Relaxed structures from a DFT study of an O vacancy near the interface of Al2O3 on Si(001)

They can include metastable forms and reference structures, such as a clean host or a free molecule. Learned potentials proposed many of the starting structures, and made any amorphous part.

A reaction's end (Al54H5O92Si104, charge +1), relaxed in r2SCAN:
255
Lattice="10.8885 0 0 0 10.8885 0 0.0498 0.3116 31.9149" pbc="T T T"
O 4.068 7.101 0.072
Si 0.26 5.298 0.477
Si 5.134 5.932 0.53
Si 6.014 10.424 0.494
Si 8.37 2.564 0.563
Si 2.585 3.217 0.618
Si 7.753 8.767 0.609
Si 10.693 0.404 0.69
Si 3.067 8.256 0.676
Si 6.87 1.328 1.841
Si 9.605 4.155 1.84
Si 1.405 6.961 1.762
Si 6.837 6.978 1.814
Si 1.459 1.562 1.887
Si 4.112 4.347 1.947
Si 9.498 9.677 1.881
Si 4.324 9.674 1.98
Si 5.525 2.848 3.118
Si 8.244 5.59 3.119
Si 0.06 8.306 3.141
Si 2.862 0.173 3.186
Si 8.224 0.132 3.333
Si 0.045 2.85 3.282
Si 2.724 5.665 3.274
Si 5.568 8.268 3.343
Si 6.883 4.223 4.494
Si 9.587 6.955 4.525
Si 1.443 9.684 4.5
Si 4.175 1.546 4.558
Si 9.598 1.5 4.643
Si 1.409 4.25 4.603
Si 4.131 6.959 4.633
Si 6.903 9.64 4.678
Si 0.104 0.129 5.922
Si 5.518 0.17 5.938
Si 2.8 2.885 5.924
Si 8.222 2.898 5.925
Si 0.052 5.617 5.927
Si 5.524 5.566 5.903
Si 2.779 8.351 5.928
Si 8.278 8.285 5.971
Si 1.447 1.507 7.283
Si 6.88 1.529 7.297
Si 4.167 4.234 7.278
Si 9.589 4.251 7.282
Si 6.88 6.929 7.287
Si 1.432 6.976 7.283
Si 4.149 9.698 7.281
Si 9.641 9.67 7.294
Si 2.807 0.156 8.646
Si 8.269 0.158 8.627
Si 0.065 2.875 8.623
Si 5.515 2.891 8.646
Si 2.813 5.607 8.623
Si 5.519 8.325 8.621
Si 8.248 5.595 8.653
Si 0.096 8.33 8.659
Si 4.158 1.524 9.99
Si 9.607 1.518 10.015
Si 1.433 4.246 9.966
Si 6.893 4.236 10.002
Si 4.175 6.962 9.995
Si 9.61 6.977 9.993
Si 1.456 9.686 10.013
Si 6.9 9.684 9.973
Si 5.567 0.195 11.314
Si 2.768 2.87 11.323
Si 0.087 5.617 11.328
Si 0.099 0.16 11.367
Si 8.224 2.871 11.374
Si 5.579 5.633 11.35
Si 2.804 8.306 11.358
Si 8.252 8.328 11.351
Si 4.193 4.219 12.594
Si 4.216 9.702 12.611
Si 1.422 1.539 12.746
Si 9.586 4.284 12.67
Si 1.429 6.946 12.73
Si 9.616 9.683 12.707
Si 6.883 1.514 12.775
Si 6.946 6.973 12.763
Si 2.877 0.137 13.981
Si 2.878 5.543 13.957
Si 5.581 8.424 14.008
Si 8.297 0.148 14.108
Si 5.456 2.915 14.064
Si 10.874 2.941 14.056
Si 0.024 8.291 14.094
Si 8.313 5.593 14.155
Si 4.208 6.996 15.218
Si 1.508 4.203 15.326
Si 1.468 9.691 15.291
Si 4.156 1.485 15.45
Si 6.829 4.262 15.446
Si 9.495 1.643 15.525
Si 6.936 9.699 15.484
Si 9.648 6.941 15.622
Si 0.542 0.639 16.383
Si 2.722 8.171 16.543
Si 5.995 0.631 16.649
Si 2.245 2.318 16.556
Si 5.718 5.944 16.639
Si 0.591 5.832 16.711
Si 7.568 2.494 16.813
Si 8.009 8.117 16.922
O 1.631 7.053 17.145
O 6.858 6.976 17.271
O 3.585 8.835 17.721
H 4.966 5.38 17.78
H 0.372 0.316 17.862
O 2.199 2.431 18.242
O 0.523 5.09 18.193
O 5.85 0.379 18.265
O 8.569 8.76 18.297
H 9.381 0.777 18.446
O 7.502 2.68 18.5
O 8.939 0.626 19.298
Al 1.706 0.949 19.308
Al 1.042 3.696 19.281
Al 7.088 0.965 19.356
Al 3.294 8.936 19.402
O 1.752 10.059 19.451
O 0.359 2.082 19.737
Al 1.212 6.148 19.71
O 2.455 4.725 19.781
O 7.898 5.422 19.829
O 5.449 7.722 19.837
O 5.495 4.683 19.935
Al 8.649 9.277 19.949
O 2.237 7.632 20.037
Al 6.335 6.265 20.147
O 10.702 7.237 20.074
Al 7.184 3.695 20.17
O 6.043 1.944 20.449
Al 0.813 8.784 20.45
O 4.389 9.967 20.374
O 7.168 10.254 20.404
O 10.9 4.788 20.514
O 2.9 1.318 20.574
Al 9.84 1.566 20.643
Al 4.597 0.8 20.692
Al 3.938 4.488 20.705
Al 9.281 6.244 20.653
Al 5.866 9.075 20.836
O 10.159 9.691 20.756
O 8.687 2.82 20.974
O 8.24 7.867 21.038
O 4.109 3.105 21.844
O 6.243 6.425 21.918
O 10.523 0.889 22.085
Al 2.627 2.124 22.142
O 6.832 3.92 22.101
O 3.499 5.612 22.067
O 1.493 3.473 22.219
O 1.325 9.259 22.177
Al 10.686 4.455 22.267
O 9.113 5.462 22.272
O 5.084 0.736 22.383
Al 5.762 2.471 22.449
O 6.143 9.153 22.646
Al 10.529 10 22.559
Al 4.773 6.533 22.832
Al 8.196 8.302 22.807
Al 8.34 3.089 22.858
O 7.376 1.623 23.043
Al 6.681 10.892 23.041
Al 2.281 4.812 23.06
O 0.802 5.745 23.106
Al 7.229 5.482 23.155
O 9.993 8.268 23.175
O 10.088 3.1 23.329
O 3.967 7.996 23.283
O 8.331 10.089 23.261
O 1.98 1.097 23.386
Al 2.412 8.801 23.454
Al 0.221 1.643 23.704
Al 10.904 7.04 24.048
O 7.672 7.093 23.977
O 5.474 5.562 24.111
O 5.336 2.741 24.202
O 7.982 4.262 24.308
Al 4.951 9.21 24.306
O 10.622 10.811 24.298
O 2.978 4.064 24.46
O 3.226 9.923 24.593
O 1.457 7.915 24.654
O 5.842 10.761 24.686
Al 4.721 4.221 24.853
Al 9.018 10.409 24.892
Al 2.147 0.474 25.134
Al 5.067 1.352 25.22
O 0.948 2.026 25.434
O 10.226 6.128 25.384
Al 8.838 5.025 25.61
O 5.651 8.229 25.638
Al 7.346 7.624 25.655
O 3.41 1.584 25.757
O 8.512 8.975 25.758
Al 2.245 3.17 25.943
O 8.498 0.557 26.229
Al 1.924 8.388 26.327
O 1.423 10.186 26.432
O 1.806 4.936 26.512
O 7.667 6.042 26.451
O 4.413 4.321 26.598
O 5.815 1.959 26.699
O 9.841 4.19 26.83
O 3.407 7.418 26.819
Al 0.236 5.689 26.963
Al 3.309 5.682 27.169
O 0.728 7.472 27.244
Al 7.32 1.323 27.252
Al 5.15 8.073 27.437
Al 8.174 9.693 27.421
O 7.177 8.232 27.701
Al 0.359 10.829 27.744
Al 4.649 2.826 27.773
O 2.644 2.898 27.828
Al 9.642 2.947 28.023
O 9.899 9.676 27.986
O 7.931 2.62 28.213
Al 7.555 6.53 28.183
O 5.585 6.488 28.268
O 7.021 10.832 28.277
O 10.558 1.472 28.358
O 4.634 9.411 28.36
O 9.381 6.835 28.534
Al 10.576 8.087 28.548
O 0.489 5.175 28.716
O 4.343 1.311 28.83
O 1.737 10.879 28.926
Al 2.617 1.494 28.994
O 5.543 3.736 29.024
O 3.251 5.258 28.951
Al 1.852 4.166 29.12
Al 5.395 10.72 29.149
O 7.914 5.177 29.302
Al 4.962 5.371 29.466
Al 7.233 3.598 29.567
Al 9.758 5.365 29.638
O 9.878 3.479 29.706
O 0.532 8.51 29.935
O 1.576 2.596 29.993
Al 10.768 2.001 30.213
Al 1.364 9.888 30.387
O 5.685 10.905 30.848
O 0.336 0.351 31.033
O 5.571 5.551 31.044
H 8.222 8.715 31.134
O 7.523 3.133 31.178
O 10.262 6.013 31.156
H 3.483 2.942 31.454
O 2.648 9.609 31.451
O 1.544 4.595 31.811
O 9.769 1.944 31.886

A reaction's end (Al54H5O92Si104, charge +1), relaxed in r2SCAN:
255
Lattice="10.8885 0 0 0 10.8885 0 0.0498 0.3116 31.9149" pbc="T T T"
O 4.043 7.095 0.098
Si 0.247 5.301 0.514
Si 5.112 5.925 0.537
Si 6.004 10.436 0.494
Si 8.37 2.575 0.555
Si 7.734 8.769 0.631
Si 10.695 0.428 0.691
Si 2.568 3.201 0.68
Si 3.051 8.258 0.703
Si 6.862 1.341 1.843
Si 1.386 6.97 1.794
Si 6.808 6.981 1.837
Si 1.434 1.559 1.943
Si 9.573 4.169 1.863
Si 9.487 9.694 1.885
Si 4.101 4.35 1.98
Si 4.311 9.685 1.994
Si 5.511 2.847 3.145
Si 2.842 0.166 3.223
Si 8.211 5.596 3.151
Si 0.035 8.316 3.165
Si 8.203 0.141 3.345
Si 0.01 2.862 3.313
Si 2.705 5.67 3.303
Si 5.542 8.277 3.367
Si 6.854 4.227 4.53
Si 1.414 9.685 4.537
Si 4.153 1.549 4.591
Si 1.38 4.259 4.634
Si 9.558 6.964 4.554
Si 9.562 1.51 4.672
Si 4.102 6.97 4.665
Si 6.877 9.652 4.703
Si 5.49 5.571 5.936
Si 0.068 0.136 5.952
Si 5.487 0.173 5.981
Si 2.768 2.888 5.956
Si 8.187 2.901 5.966
Si 0.019 5.624 5.964
Si 8.245 8.293 6.003
Si 2.744 8.35 5.969
Si 1.407 1.513 7.316
Si 6.844 1.538 7.347
Si 4.129 4.242 7.313
Si 9.551 4.257 7.322
Si 6.842 6.934 7.321
Si 1.393 6.981 7.33
Si 4.108 9.7 7.328
Si 9.604 9.68 7.33
Si 2.751 0.156 8.691
Si 8.232 0.16 8.676
Si 0.024 2.875 8.665
Si 5.469 2.902 8.693
Si 2.774 5.608 8.668
Si 8.203 5.6 8.695
Si 0.052 8.34 8.703
Si 5.478 8.321 8.665
Si 4.106 1.526 10.026
Si 1.389 4.245 10.007
Si 9.558 6.991 10.034
Si 6.856 9.683 10.017
Si 9.569 1.521 10.072
Si 6.843 4.252 10.056
Si 4.13 6.963 10.051
Si 1.399 9.693 10.079
Si 5.507 0.187 11.346
Si 2.715 2.861 11.368
Si 8.169 2.872 11.419
Si 0.04 5.629 11.353
Si 5.532 5.645 11.428
Si 2.76 8.313 11.413
Si 8.199 8.331 11.412
Si 0.037 0.159 11.457
Si 4.135 4.206 12.643
Si 9.53 4.308 12.687
Si 4.173 9.709 12.676
Si 1.389 1.537 12.821
Si 6.815 1.498 12.805
Si 1.374 6.952 12.767
Si 9.53 9.681 12.805
Si 6.886 7.011 12.856
Si 2.82 5.543 13.986
Si 5.397 2.877 14.102
Si 10.808 2.964 14.064
Si 5.524 8.478 14.134
Si 2.852 11.011 14.077
Si 8.158 0.141 14.207
Si 8.267 5.6 14.197
Si 10.871 8.292 14.153
Si 1.443 4.209 15.34
Si 4.135 6.997 15.258
Si 6.775 4.222 15.441
Si 1.416 9.69 15.374
Si 9.441 1.639 15.501
Si 4.121 1.496 15.57
Si 9.587 6.957 15.673
Si 6.809 9.771 15.731
Si 0.436 0.633 16.413
Si 2.155 2.307 16.563
Si 5.671 5.911 16.633
Si 2.654 8.15 16.622
Si 0.522 5.816 16.736
Si 7.64 2.53 16.853
Si 7.957 8.114 17.022
Si 5.83 0.71 17.065
O 1.571 7.016 17.203
O 6.844 6.901 17.297
H 4.912 5.345 17.77
O 3.592 8.738 17.788
H 0.146 0.357 17.854
O 2.159 2.388 18.235
H 8.593 4.129 18.161
O 0.404 5.019 18.173
O 8.072 3.335 18.362
O 8.486 8.731 18.414
O 5.462 0.499 18.755
Al 1.575 0.873 19.252
Al 1.04 3.647 19.257
O 1.517 10.047 19.285
Al 3.734 8.287 19.436
O 8.743 0.589 19.608
O 2.486 4.685 19.637
O 5.424 7.623 19.616
Al 7.008 0.771 19.734
O 0.306 2.069 19.691
Al 1.17 6.081 19.724
O 5.494 4.683 19.891
O 7.957 5.55 19.855
Al 6.304 6.189 20.018
O 2.27 7.491 20.016
Al 8.666 9.519 19.975
O 10.715 7.242 20.07
Al 7.48 3.799 20.315
Al 4.401 0.264 20.431
O 6.556 2.289 20.39
Al 0.884 8.801 20.364
O 2.862 1.1 20.492
O 0.163 4.751 20.519
O 6.972 10.064 20.508
Al 9.813 1.576 20.647
Al 3.927 4.432 20.592
Al 9.221 6.516 20.729
O 4.287 9.449 20.66
O 10.195 9.649 20.811
O 9.015 3.091 21.149
O 8.186 8.004 21.11
Al 5.956 8.667 21.058
O 4.122 3.025 21.652
O 6.13 6.652 21.78
O 5.265 0.705 21.917
Al 2.693 1.999 22.026
O 3.468 5.516 22.003
O 10.601 0.924 22.067
O 6.91 4.051 22.113
O 1.399 9.239 22.128
Al 5.818 2.478 22.169
O 1.487 3.291 22.221
Al 10.565 4.385 22.177
O 9.12 5.604 22.272
Al 10.642 10.023 22.531
Al 4.699 6.47 22.78
O 6.194 9.11 22.796
O 7.386 1.647 22.931
Al 8.268 8.388 22.893
Al 6.697 10.892 22.929
Al 8.358 3.103 22.988
Al 2.225 4.702 22.98
O 0.768 5.649 23.062
Al 7.267 5.554 23.155
O 10.045 8.293 23.204
O 8.371 10.169 23.244
O 2.105 1.025 23.35
O 3.985 7.945 23.284
Al 2.446 8.775 23.424
O 10.1 3.13 23.462
Al 0.335 1.701 23.635
O 5.31 2.718 23.994
O 5.518 5.549 24.003
Al 0.053 6.993 23.996
O 7.685 7.127 23.98
O 7.98 4.312 24.34
Al 4.993 9.188 24.294
O 10.715 10.829 24.267
O 3.001 4.081 24.406
O 5.785 10.83 24.531
O 1.494 7.868 24.613
O 3.25 9.857 24.618
Al 4.754 4.194 24.732
Al 9.101 10.469 24.856
Al 2.2 0.463 25.105
Al 5.104 1.412 25.128
O 1.031 2.029 25.377
O 10.264 6.144 25.375
Al 8.882 5.05 25.624
O 3.47 1.594 25.723
Al 7.392 7.666 25.672
O 5.701 8.273 25.657
O 8.542 9.036 25.715
Al 2.305 3.174 25.886
O 8.554 0.615 26.186
Al 1.976 8.405 26.267
O 1.474 10.201 26.426
O 4.475 4.336 26.498
O 1.853 4.934 26.501
O 7.715 6.078 26.456
O 5.888 2.027 26.589
O 9.885 4.21 26.831
O 3.461 7.433 26.784
Al 0.288 5.716 26.94
Al 3.375 5.694 27.094
Al 7.365 1.368 27.199
O 0.784 7.496 27.218
Al 5.182 8.099 27.435
Al 8.226 9.737 27.387
Al 4.716 2.857 27.699
O 7.249 8.269 27.688
Al 0.421 10.852 27.734
O 2.714 2.907 27.77
O 9.946 9.709 27.95
Al 9.685 2.963 28.016
O 7.972 2.642 28.195
Al 7.61 6.567 28.187
O 7.054 10.875 28.223
O 10.616 1.498 28.347
O 5.648 6.528 28.27
O 4.681 9.426 28.376
O 9.434 6.862 28.534
Al 10.627 8.118 28.514
O 0.534 5.201 28.696
O 4.42 1.343 28.771
O 3.31 5.273 28.875
O 1.797 10.918 28.927
Al 2.692 1.525 28.962
O 5.595 3.769 28.968
Al 1.911 4.178 28.988
Al 5.449 10.748 29.129
O 7.959 5.206 29.304
Al 5.002 5.393 29.438
Al 7.275 3.624 29.545
Al 9.812 5.39 29.631
O 9.92 3.502 29.699
O 1.644 2.65 29.939
O 0.558 8.566 29.908
Al 10.837 2.046 30.205
Al 1.4 9.929 30.383
O 5.705 10.927 30.839
O 0.386 0.404 31.039
O 5.544 5.551 31.045
O 7.537 3.145 31.16
O 10.295 6.022 31.163
H 8.203 8.706 31.159
H 3.453 2.9 31.522
O 2.648 9.616 31.479
O 9.784 1.971 31.886
O 1.516 4.57 31.907

A reaction's end (Al54H5O92Si104, charge +1), relaxed in r2SCAN:
255
Lattice="10.8885 0 0 0 10.8885 0 0.0498 0.3116 31.9149" pbc="T T T"
O 4.038 7.095 0.099
Si 0.237 5.298 0.505
Si 5.11 5.929 0.544
Si 6.002 10.425 0.497
Si 8.364 2.572 0.56
Si 7.733 8.763 0.633
Si 10.684 0.422 0.694
Si 2.562 3.203 0.668
Si 3.046 8.252 0.714
Si 6.854 1.337 1.841
Si 1.376 6.963 1.792
Si 6.806 6.98 1.841
Si 1.432 1.557 1.931
Si 9.569 4.168 1.86
Si 9.48 9.69 1.89
Si 4.094 4.348 1.974
Si 4.309 9.682 1.997
Si 5.505 2.847 3.138
Si 8.207 5.594 3.149
Si 2.837 0.166 3.217
Si 0.031 8.314 3.163
Si 8.196 0.139 3.345
Si 0.008 2.858 3.305
Si 2.698 5.666 3.299
Si 5.54 8.275 3.369
Si 6.848 4.226 4.524
Si 9.553 6.964 4.55
Si 1.411 9.685 4.531
Si 4.147 1.55 4.583
Si 1.375 4.256 4.628
Si 9.559 1.509 4.666
Si 4.096 6.968 4.659
Si 6.872 9.652 4.702
Si 0.065 0.136 5.945
Si 2.763 2.888 5.948
Si 5.485 5.571 5.93
Si 5.481 0.175 5.971
Si 8.183 2.901 5.957
Si 0.014 5.623 5.955
Si 8.242 8.293 5.998
Si 2.74 8.351 5.961
Si 1.404 1.514 7.308
Si 6.838 1.537 7.334
Si 4.124 4.241 7.304
Si 9.547 4.258 7.313
Si 6.837 6.937 7.314
Si 1.389 6.981 7.319
Si 4.104 9.703 7.317
Si 9.6 9.681 7.322
Si 2.749 0.159 8.68
Si 8.226 0.163 8.662
Si 0.021 2.878 8.655
Si 5.466 2.901 8.679
Si 2.769 5.608 8.655
Si 8.2 5.603 8.685
Si 0.049 8.339 8.692
Si 5.475 8.328 8.654
Si 4.103 1.529 10.015
Si 1.383 4.251 9.998
Si 6.839 4.251 10.04
Si 4.126 6.966 10.03
Si 9.556 6.991 10.024
Si 6.854 9.688 10.009
Si 9.561 1.524 10.054
Si 1.395 9.695 10.062
Si 5.508 0.196 11.338
Si 0.027 0.16 11.431
Si 2.712 2.867 11.354
Si 8.17 2.88 11.404
Si 0.034 5.631 11.351
Si 5.529 5.65 11.4
Si 2.753 8.31 11.392
Si 8.199 8.333 11.399
Si 4.131 4.225 12.62
Si 4.168 9.702 12.646
Si 9.524 4.31 12.688
Si 1.369 1.542 12.789
Si 6.819 1.515 12.793
Si 1.369 6.959 12.761
Si 6.888 7 12.83
Si 9.534 9.682 12.789
Si 2.813 5.548 13.977
Si 2.823 11.003 14.017
Si 5.406 2.919 14.077
Si 10.802 2.959 14.061
Si 5.52 8.457 14.092
Si 8.17 0.149 14.182
Si 8.264 5.608 14.201
Si 10.869 8.296 14.156
Si 4.131 7.002 15.247
Si 1.435 4.215 15.333
Si 1.419 9.701 15.365
Si 4.092 1.503 15.454
Si 9.433 1.644 15.506
Si 6.769 4.257 15.467
Si 9.592 6.955 15.685
Si 6.811 9.745 15.658
Si 0.439 0.643 16.413
Si 2.166 2.305 16.517
Si 5.667 5.954 16.649
Si 2.664 8.164 16.614
Si 7.572 2.5 16.819
Si 0.534 5.817 16.756
Si 5.819 0.713 16.855
Si 7.964 8.141 17.008
O 1.574 7.036 17.194
O 6.818 6.968 17.308
H 4.908 5.409 17.798
O 3.603 8.738 17.787
H 0.21 0.367 17.864
O 2.236 2.384 18.189
O 0.491 5.029 18.21
O 8.5 8.772 18.4
O 7.638 2.754 18.487
O 5.552 0.693 18.582
Al 7.231 1.036 19.246
Al 1.179 3.633 19.241
Al 1.749 0.875 19.266
O 1.563 10.061 19.351
O 8.914 0.592 19.532
Al 3.717 8.367 19.458
O 2.613 4.688 19.589
Al 1.211 6.074 19.717
O 5.382 7.591 19.705
O 0.483 2.06 19.754
O 7.944 5.563 19.783
O 5.595 4.567 19.881
Al 8.675 9.655 19.922
Al 6.293 6.162 20.038
O 2.272 7.511 20.026
O 10.705 7.206 20.061
Al 7.438 3.786 20.17
O 6.948 10.292 20.318
Al 4.73 0.381 20.371
O 3.114 1.148 20.402
Al 0.876 8.793 20.372
Al 9.925 1.599 20.608
O 6.622 2.083 20.579
Al 3.995 4.423 20.599
O 0.368 4.681 20.576
Al 9.119 6.642 20.634
O 4.396 9.58 20.553
O 10.181 9.623 20.834
Al 6.057 8.823 20.916
O 8.956 3.05 21.016
O 8.055 8.118 21.046
H 7.222 1.727 21.299
O 4.207 3.075 21.719
O 6.184 6.494 21.812
Al 2.928 1.848 22.037
O 3.48 5.506 21.995
O 5.19 0.769 22.098
O 10.584 0.933 22.096
O 6.923 4.001 22.105
Al 10.518 4.591 22.14
O 1.397 9.188 22.125
O 9.091 5.693 22.162
O 1.651 3.105 22.348
Al 5.77 2.544 22.408
Al 10.676 10.014 22.552
O 6.225 9.142 22.713
Al 4.717 6.465 22.772
O 7.41 1.661 22.924
Al 8.404 3.139 22.908
Al 8.22 8.427 22.883
Al 2.255 4.644 22.976
Al 6.682 10.903 23.019
O 0.803 5.644 23.063
Al 7.239 5.561 23.122
O 4.009 7.963 23.238
O 10.005 8.259 23.16
O 2.176 0.872 23.275
O 10.146 3.25 23.283
O 8.367 10.194 23.311
Al 0.538 1.929 23.394
Al 2.442 8.746 23.425
O 5.511 5.543 24.027
Al 0.049 7.001 23.988
O 7.666 7.139 23.96
O 5.327 2.717 24.151
O 8.029 4.33 24.279
Al 4.963 9.167 24.306
O 10.841 10.671 24.29
O 3.028 4.116 24.445
O 1.49 7.836 24.608
O 5.749 10.803 24.582
O 3.205 9.766 24.703
Al 4.759 4.228 24.822
Al 9.202 10.431 24.889
Al 2.031 0.404 25.044
Al 5.004 1.351 25.212
O 1 2.094 25.198
O 10.263 6.136 25.361
Al 8.884 5.045 25.61
O 5.702 8.25 25.642
O 3.353 1.532 25.704
Al 7.399 7.656 25.662
O 8.573 9.007 25.735
Al 2.281 3.148 25.866
O 8.565 0.594 26.183
Al 1.994 8.42 26.248
O 7.703 6.057 26.437
O 1.844 4.91 26.52
O 1.429 10.198 26.463
O 4.483 4.333 26.568
O 5.822 1.955 26.653
O 9.88 4.192 26.812
O 3.463 7.415 26.788
Al 0.284 5.714 26.936
Al 3.354 5.685 27.124
Al 7.353 1.336 27.191
O 0.795 7.491 27.206
Al 5.181 8.08 27.43
Al 8.221 9.708 27.398
O 7.233 8.245 27.676
Al 4.697 2.846 27.762
O 2.693 2.878 27.77
Al 0.4 10.816 27.784
Al 9.67 2.946 27.998
O 9.926 9.683 27.991
O 7.952 2.632 28.168
Al 7.598 6.545 28.173
O 7.056 10.852 28.229
O 10.609 1.486 28.337
O 5.639 6.51 28.275
O 4.679 9.42 28.355
O 9.432 6.838 28.504
Al 10.633 8.089 28.512
O 0.519 5.188 28.694
O 4.394 1.33 28.818
O 3.298 5.251 28.901
Al 2.665 1.503 28.977
O 5.59 3.754 29.007
Al 1.892 4.16 28.992
O 1.781 10.893 28.956
Al 5.44 10.733 29.133
O 7.952 5.193 29.294
Al 7.281 3.607 29.544
Al 4.997 5.384 29.456
Al 9.8 5.375 29.621
O 9.894 3.484 29.683
O 1.617 2.635 29.943
O 0.561 8.532 29.911
Al 10.813 2.034 30.208
Al 1.38 9.904 30.405
O 5.708 10.901 30.84
O 0.354 0.382 31.038
O 5.553 5.56 31.053
O 7.535 3.135 31.16
O 10.279 6.009 31.153
H 8.202 8.701 31.161
H 3.447 2.909 31.506
O 2.633 9.615 31.497
O 9.78 1.971 31.887
O 1.507 4.57 31.895
